Relaxed structures: Ge0.875Sn0.125/Si0.1875Ge0.71875Sn0.09375 on Si0.59Ge0.41(001)

Each layer is strained to the substrate's lattice, and an alloy is one quasirandom cell.

Bulk Ge0.875Sn0.125, strained in its (001) plane (28 Ge and 4 Sn atoms), relaxed in r2SCAN+rVV10:
32
Lattice="7.8079 0 0 0 7.8079 0 0 0 11.9026" pbc="T T T"
Ge 0.019 0.008 0.745
Ge 0.032 3.901 0.758
Ge 3.875 3.96 0.871
Ge 3.889 7.752 0.856
Ge 5.891 3.932 2.232
Ge 5.892 7.775 2.236
Ge 1.918 3.917 2.251
Ge 1.919 7.793 2.259
Ge 1.871 1.967 3.62
Ge 5.943 1.951 3.642
Ge 1.939 5.835 3.718
Ge 5.872 5.851 3.744
Ge 0.034 1.973 5.153
Sn 3.879 1.966 5.168
Ge 0.019 5.836 5.176
Ge 3.887 5.824 5.19
Ge 0.024 3.909 6.649
Ge 0.098 7.805 6.555
Ge 3.783 7.722 6.669
Ge 3.892 3.968 6.763
Sn 5.881 0.047 8.091
Ge 5.898 3.883 8.11
Ge 1.921 3.937 8.191
Ge 1.903 7.766 8.176
Ge 1.874 1.945 9.579
Ge 5.952 2.046 9.651
Ge 1.929 5.855 9.709
Sn 5.852 5.791 9.796
Ge 0.026 1.969 11.161
Sn 3.896 1.964 11.166
Ge 0.098 5.849 11.267
Ge 3.787 5.846 11.289

Bulk Si0.1875Ge0.71875Sn0.09375, strained in its (001) plane (23 Ge, 6 Si and 3 Sn atoms), relaxed in r2SCAN+rVV10:
32
Lattice="7.8079 0 0 0 7.8079 0 0 0 11.6378" pbc="T T T"
Ge 3.977 0.025 0.693
Ge 7.733 0.019 0.687
Ge 0.015 3.893 0.771
Ge 3.892 3.888 0.774
Ge 5.858 0.005 2.223
Ge 1.97 3.912 2.224
Ge 5.838 3.901 2.221
Sn 1.947 7.805 2.231
Si 5.853 1.959 3.643
Si 5.833 5.849 3.622
Ge 1.943 2.05 3.723
Si 1.972 5.759 3.702
Si 7.776 2.039 4.994
Ge 7.79 5.756 4.993
Ge 3.921 1.931 5.104
Ge 3.916 5.87 5.102
Sn 0.038 0.024 6.509
Si 3.862 0.009 6.541
Ge 0 3.861 6.491
Ge 3.907 3.891 6.526
Ge 5.866 3.821 7.899
Ge 5.743 0.089 7.964
Ge 1.95 3.9 7.982
Si 2.06 7.805 8.049
Ge 1.974 1.937 9.447
Ge 5.84 1.987 9.44
Sn 5.848 5.828 9.441
Ge 1.974 5.866 9.458
Ge 3.917 1.988 10.909
Ge 7.799 1.966 10.884
Ge 0.074 5.848 10.966
Ge 3.842 5.83 10.994

A superlattice of the two layers (77 Ge, 10 Si and 9 Sn atoms), relaxed in r2SCAN:
96
Lattice="7.8079 0 0 0 7.8079 0 0 0 35.3106" pbc="T T T"
Ge 7.745 3.912 0.716
Ge 3.926 7.79 0.746
Ge 7.79 7.79 0.7
Ge 3.964 3.911 0.77
Ge 1.931 3.928 2.099
Ge 1.937 7.777 2.155
Ge 5.877 7.775 2.207
Ge 5.876 3.924 2.258
Ge 1.872 1.978 3.507
Ge 5.946 1.932 3.633
Ge 1.96 5.82 3.626
Ge 5.853 5.861 3.722
Ge 0.061 1.97 5.101
Sn 3.853 1.963 5.113
Ge 0.037 5.834 5.107
Ge 3.873 5.823 5.158
Ge 0.111 7.799 6.507
Ge 0.034 3.912 6.6
Ge 3.771 7.725 6.631
Ge 3.889 3.96 6.724
Sn 5.882 0.05 8.05
Ge 5.902 3.888 8.073
Ge 1.901 7.764 8.145
Ge 1.923 3.937 8.158
Ge 1.876 1.943 9.545
Ge 5.954 2.051 9.626
Ge 1.93 5.857 9.678
Sn 5.847 5.793 9.781
Ge 0.037 1.971 11.136
Sn 3.888 1.966 11.147
Ge 0.108 5.848 11.248
Ge 3.771 5.847 11.279
Ge 0.022 0.013 12.627
Ge 0.062 3.899 12.65
Ge 3.833 3.958 12.77
Ge 3.874 7.758 12.756
Ge 5.887 3.937 14.061
Ge 5.894 7.779 14.114
Ge 1.906 3.911 14.229
Ge 1.902 7.807 14.178
Ge 5.934 1.982 15.481
Ge 1.85 1.941 15.618
Ge 5.881 5.828 15.584
Ge 1.919 5.873 15.679
Sn 3.939 1.96 17.084
Ge 7.747 1.985 17.092
Ge 3.942 5.847 17.065
Ge 7.76 5.839 17.111
Ge 7.687 0.008 18.498
Ge 7.778 3.916 18.61
Ge 3.918 3.998 18.628
Ge 4.022 7.712 18.587
Ge 1.959 3.966 20.043
Sn 1.924 7.765 20.038
Ge 5.834 3.923 20.109
Ge 5.881 7.795 20.121
Si 5.849 1.963 21.509
Ge 1.949 2.051 21.508
Si 5.855 5.85 21.529
Si 1.947 5.768 21.58
Si 7.796 2.04 22.834
Ge 7.795 5.756 22.905
Ge 3.904 1.931 22.952
Ge 3.908 5.876 22.97
Sn 0.046 0.043 24.392
Si 3.856 0.015 24.409
Ge 0.01 3.842 24.369
Ge 3.9 3.888 24.387
Ge 5.736 0.094 25.842
Ge 5.863 3.815 25.77
Si 2.069 -0.001 25.935
Ge 1.956 3.895 25.863
Ge 1.984 1.938 27.333
Ge 5.834 1.99 27.328
Sn 5.846 5.825 27.328
Ge 1.986 5.863 27.344
Ge 3.917 1.995 28.81
Ge 7.806 1.959 28.762
Ge 0.084 5.849 28.852
Ge 3.842 5.813 28.905
Ge 3.975 0.028 30.223
Ge 7.751 0.022 30.219
Ge 0.03 3.883 30.286
Ge 3.885 3.873 30.355
Ge 5.863 0.008 31.737
Sn 1.958 0.014 31.789
Ge 1.94 3.888 31.807
Ge 5.878 3.89 31.757
Si 5.857 5.857 33.126
Si 5.894 1.944 33.179
Si 1.963 5.766 33.249
Ge 1.921 2.035 33.351
Ge 3.979 1.963 34.64
Ge 3.945 5.833 34.589
Ge 7.777 5.839 34.551
Si 7.742 1.959 34.654
